Relaxed crystal structures

Hf6FeTe2 (P-62m), relaxed in r2SCAN:
{"group": "P-62m", "cell": {"a": 7.732, "c": 3.544}, "sites": [["Hf", "3f", 0.3991, 0, 0], ["Hf", "3g", 0.7588, 0, 0.5], ["Fe", "1a", 0, 0, 0], ["Te", "2d", "1/3", "2/3", 0.5]]}

Hf6PoTe2 (P63/mcm), relaxed in r2SCAN:
{"group": "P6_3/mcm", "cell": {"a": 6.197, "c": 12.953}, "sites": [["Hf", "12k", 0.3371, 0, 0.0865], ["Po", "2a", 0, 0, 0.25], ["Te", "4c", "1/3", "2/3", 0.25]]}

Hf6CoBe2 (Immm), relaxed in r2SCAN:
{"group": "Immm", "cell": {"a": 7.212, "b": 9.549, "c": 9.472}, "sites": [["Hf", "8l", 0, 0.2192, 0.3016], ["Hf", "8m", 0.2659, 0, 0.1916], ["Hf", "8n", 0.1886, 0.269, 0], ["Co", "4f", 0.3422, 0.5, 0], ["Be", "4h", 0, 0.3935, 0.5], ["Be", "4j", 0.5, 0, 0.3939]]}

Hf12Co2Be4Sn (Immm), no spin, relaxed in r2SCAN:
{"group": "Immm", "cell": {"a": 8.268, "b": 8.966, "c": 9.309}, "sites": [["Hf", "8l", 0, 0.18, 0.2972], ["Hf", "8m", 0.3092, 0, 0.1861], ["Hf", "8n", 0.1941, 0.282, 0], ["Co", "4f", 0.3509, 0.5, 0], ["Be", "4h", 0, 0.3753, 0.5], ["Be", "4j", 0.5, 0, 0.3956], ["Sn", "2a", 0, 0, 0]]}

Hf6Zr2Co (Amm2), relaxed in r2SCAN:
{"group": "Amm2", "cell": {"a": 11.531, "b": 3.163, "c": 10.553}, "sites": [["Hf", "2a", 0, 0, 0], ["Hf", "4c", 0.1266, 0, 0.2784], ["Hf", "4c", 0.252, 0, 0.552], ["Zr", "4c", 0.3496, 0, 0.8214], ["Hf", "2b", 0.5, 0, 0.1023], ["Co", "2b", 0.5, 0, 0.4155]]}

Sc2Hf6Zr (Cmcm), relaxed in r2SCAN:
{"group": "Cmcm", "cell": {"a": 9.675, "b": 16.737, "c": 5.06}, "sites": [["Hf", "4c", 0, 0.1104, 0.25], ["Hf", "8g", 0.165, 0.945, 0.25], ["Hf", "4c", 0, 0.4436, 0.25], ["Hf", "8g", 0.1652, 0.2774, 0.25], ["Zr", "4c", 0, 0.7793, 0.25], ["Sc", "8g", 0.3311, 0.1106, 0.25]]}

LuSc2Hf6 (R3m), relaxed in r2SCAN:
{"group": "R3m", "cell": {"a": 3.24, "c": 69.699}, "sites": [["Hf", "3a", 0, 0, 0.2982], ["Hf", "3a", 0, 0, 0.0006], ["Hf", "3a", 0, 0, 0.7035], ["Hf", "3a", 0, 0, 0.0729], ["Hf", "3a", 0, 0, 0.7755], ["Hf", "3a", 0, 0, 0.1443], ["Sc", "3a", 0, 0, 0.8478], ["Lu", "3a", 0, 0, 0.2212], ["Sc", "3a", 0, 0, 0.928]]}

LuSc2Hf6 (R3m), relaxed in PBEsol:
{"group": "R3m", "cell": {"a": 3.199, "c": 68.551}, "sites": [["Hf", "3a", 0, 0, 0.2982], ["Hf", "3a", 0, 0, 0.0009], ["Hf", "3a", 0, 0, 0.7038], ["Hf", "3a", 0, 0, 0.0735], ["Hf", "3a", 0, 0, 0.7762], ["Hf", "3a", 0, 0, 0.1454], ["Sc", "3a", 0, 0, 0.8486], ["Lu", "3a", 0, 0, 0.2217], ["Sc", "3a", 0, 0, 0.9282]]}

LuSc2Hf6 (C2/m), relaxed in r2SCAN:
{"group": "C2/m", "cell": {"a": 16.848, "b": 9.748, "c": 7.591, "beta": 137.85}, "sites": [["Hf", "4i", 0.9749, 0, 0.2549], ["Hf", "8j", 0.1402, 0.1671, 0.2561], ["Hf", "4i", 0.6409, 0, 0.2461], ["Hf", "8j", 0.3049, 0.3361, 0.2509], ["Lu", "4i", 0.3048, 0, 0.2516], ["Sc", "8j", 0.9711, 0.3265, 0.2427]]}

ThSc2Hf6 (C2/m), no spin, relaxed in r2SCAN:
{"group": "C2/m", "cell": {"a": 16.904, "b": 9.775, "c": 7.684, "beta": 137.77}, "sites": [["Hf", "4i", 0.9761, 0, 0.2516], ["Hf", "8j", 0.14, 0.1646, 0.2582], ["Hf", "4i", 0.6414, 0, 0.2439], ["Hf", "8j", 0.3079, 0.336, 0.2567], ["Th", "4i", 0.3103, 0, 0.2575], ["Sc", "8j", 0.9685, 0.3229, 0.232]]}

YSc2Hf6 (C2/m), no spin, relaxed in r2SCAN:
{"group": "C2/m", "cell": {"a": 16.922, "b": 9.813, "c": 7.634, "beta": 137.92}, "sites": [["Hf", "4i", 0.9762, 0, 0.2558], ["Hf", "8j", 0.1401, 0.1673, 0.2581], ["Hf", "4i", 0.6413, 0, 0.2426], ["Hf", "8j", 0.3058, 0.3369, 0.2535], ["Y", "4i", 0.308, 0, 0.2572], ["Sc", "8j", 0.97, 0.3228, 0.2384]]}

Sc2MgHf6 (C2/m), relaxed in r2SCAN:
{"group": "C2/m", "cell": {"a": 16.657, "b": 9.606, "c": 7.544, "beta": 137.73}, "sites": [["Hf", "4i", 0.9737, 0, 0.2595], ["Hf", "8j", 0.1415, 0.1669, 0.2528], ["Hf", "4i", 0.6375, 0, 0.2471], ["Hf", "8j", 0.3045, 0.3386, 0.2539], ["Mg", "4i", 0.3036, 0, 0.2441], ["Sc", "8j", 0.9759, 0.3333, 0.2515]]}

Lu2ScHf6 (C2/m), relaxed in r2SCAN:
{"group": "C2/m", "cell": {"a": 16.974, "b": 9.787, "c": 7.623, "beta": 137.81}, "sites": [["Hf", "4i", 0.9753, 0, 0.2579], ["Hf", "8j", 0.1411, 0.1641, 0.2568], ["Hf", "4i", 0.6419, 0, 0.2534], ["Hf", "8j", 0.3036, 0.3381, 0.2487], ["Sc", "4i", 0.2965, 0, 0.239], ["Lu", "8j", 0.9734, 0.3295, 0.247]]}

LuSc2Hf6 (Cm), relaxed in r2SCAN:
{"group": "Cm", "cell": {"a": 16.875, "b": 9.734, "c": 7.585, "beta": 137.81}, "sites": [["Hf", "2a", 0.975, 0, 0.257], ["Hf", "4b", 0.1407, 0.1656, 0.2557], ["Hf", "2a", 0.6414, 0, 0.2506], ["Hf", "4b", 0.3035, 0.3362, 0.2509], ["Sc", "2a", 0.3002, 0, 0.2478], ["Lu", "4b", 0.9735, 0.3293, 0.251], ["Hf", "2a", 0.0261, 0, 0.7445], ["Hf", "4b", 0.8591, 0.1654, 0.7446], ["Hf", "2a", 0.3592, 0, 0.7488], ["Hf", "4b", 0.696, 0.3382, 0.7541], ["Sc", "2a", 0.7018, 0, 0.7624], ["Sc", "4b", 0.0277, 0.3301, 0.757]]}

LuSc2Hf6 (Cmcm), relaxed in r2SCAN:
{"group": "Cmcm", "cell": {"a": 9.798, "b": 5.608, "c": 15.204}, "sites": [["Lu", "4c", 0, 0.1681, 0.25], ["Hf", "8g", 0.3308, 0.1639, 0.25], ["Sc", "8f", 0, 0.8248, 0.0815], ["Hf", "16h", 0.3283, 0.8382, 0.0828]]}

LuSc2Hf6 (P63/mmc), relaxed in r2SCAN:
{"group": "P6_3/mmc", "cell": {"a": 3.242, "c": 46.349}, "sites": [["Lu", "2c", "1/3", "2/3", 0.25], ["Sc", "4f", "1/3", "2/3", 0.6898], ["Hf", "4f", "1/3", "2/3", 0.1345], ["Hf", "4f", "1/3", "2/3", 0.5812], ["Hf", "4f", "1/3", "2/3", 0.027]]}
